Relaxed surfaces of Mg5Se4S (Immm)

Miller indices refer to the conventional cell with roughly a = 3.9 Å, b = 5.5 Å, c = 19.3 Å. A slab's termination, or an adsorbate's site, needn't be the most stable one. Unless it was free, the lattice is the bulk crystal's, which may come from another functional.

A (105) slab (20 Mg, 4 S and 16 Se atoms), relaxed in r2SCAN:
40
Lattice="5.4217 0 0 -2.7109 13.5475 0 0 0 22.5972" pbc="T T F"
Se 0 0.062 7.133
Se 2.711 2.755 7.127
Se 2.711 8.089 7.072
Se 0 10.822 7.062
S 0 5.394 7.299
Mg 2.711 10.878 7.342
Mg 2.711 0.002 7.355
Mg 2.711 5.419 7.412
Mg 0 7.997 7.376
Mg 0 2.804 7.481
Mg 2.711 8.142 9.828
Mg 0 10.831 9.785
Mg 0 0.094 9.9
Mg 2.711 2.725 9.854
Mg 0 5.348 9.863
Se 2.711 0.029 9.983
S 0 2.712 9.998
Se 2.711 5.414 10.026
Se 0 8.121 9.98
Se 2.711 10.868 9.955
S 0 0.019 12.599
Se 2.711 2.701 12.614
Se 0 5.41 12.642
Se 2.711 8.157 12.617
Se 0 10.864 12.571
Mg 2.711 0.005 12.743
Mg 0 2.637 12.697
Mg 2.711 10.929 12.734
Mg 2.711 5.447 12.813
Mg 0 8.136 12.769
Mg 2.711 13.474 15.116
Mg 2.711 2.728 15.242
Mg 2.711 8.281 15.222
Mg 0 10.858 15.185
Mg 0 5.4 15.256
S 2.711 10.884 15.298
Se 0 2.668 15.464
Se 2.711 5.455 15.535
Se 0 8.189 15.525
Se 0 13.523 15.47

A (010) slab (20 Mg, 4 S and 16 Se atoms), relaxed in r2SCAN:
40
Lattice="3.8302 0 0 0 19.1672 0 0 0 22.4526" pbc="T T F"
Se 1.915 1.921 7.021
Se 1.915 5.814 7.038
Se 1.915 13.353 7.038
Se 1.915 17.247 7.021
S 1.915 9.584 7.222
Mg 0 0 7.322
Mg 0 3.871 7.29
Mg 0 15.297 7.29
Mg 0 7.767 7.353
Mg 0 11.4 7.353
Mg 1.915 1.841 9.732
Mg 1.915 17.326 9.732
S 0 0 9.846
Mg 1.915 5.731 9.77
Mg 1.915 13.437 9.77
Se 0 3.813 9.897
Mg 1.915 9.584 9.851
Se 0 15.354 9.897
Se 0 7.677 9.968
Se 0 11.49 9.968
Se 1.915 1.907 12.485
Se 1.915 17.26 12.485
Mg 0 0 12.601
Se 1.915 5.771 12.555
S 1.915 9.584 12.606
Se 1.915 13.397 12.555
Mg 0 3.853 12.683
Mg 0 7.742 12.72
Mg 0 11.425 12.72
Mg 0 15.314 12.683
Mg 1.915 1.816 15.1
Mg 1.915 9.584 15.131
Mg 1.915 17.351 15.1
S 0 0 15.23
Mg 1.915 5.713 15.162
Mg 1.915 13.454 15.162
Se 0 3.769 15.414
Se 0 7.663 15.432
Se 0 11.504 15.432
Se 0 15.398 15.414

A (103) slab (20 Mg, 4 S and 16 Se atoms), relaxed in r2SCAN:
40
Lattice="5.4217 0 0 -2.7109 11.1738 0 0 0 26.8434" pbc="T T F"
Se 2.711 1.024 6.962
Mg 0 0.928 7.311
Se 2.711 9.595 7.724
Mg 0 9.725 7.965
S 0 7.203 8.602
Mg 2.711 7.191 8.707
Se 2.711 4.637 9.069
Mg 0 4.806 9.38
Mg 2.711 1.963 9.479
Se 0 2.049 9.652
Mg 2.711 10.484 10.411
Se 0 10.514 10.469
Mg 0 7.808 11.097
Se 2.711 7.882 11.219
Mg 2.711 5.223 11.77
S 0 5.25 11.842
Se 2.711 2.645 12.375
Mg 0 2.701 12.462
Mg 2.711 0.002 13.041
Se 0 0.045 13.05
Se 0 8.516 13.793
Mg 2.711 8.559 13.802
Mg 0 5.861 14.381
Se 2.711 5.917 14.468
S 0 3.312 15.001
Mg 2.711 3.339 15.073
Se 2.711 0.68 15.624
Mg 0 0.754 15.746
Se 2.711 9.221 16.375
Mg 0 9.252 16.432
Se 0 6.513 17.192
Mg 2.711 6.599 17.365
Mg 0 3.756 17.463
Se 2.711 3.925 17.774
Mg 2.711 1.371 18.137
S 0 1.359 18.241
Mg 2.711 10.011 18.878
Se 0 10.141 19.119
Mg 0 7.634 19.532
Se 2.711 7.538 19.882
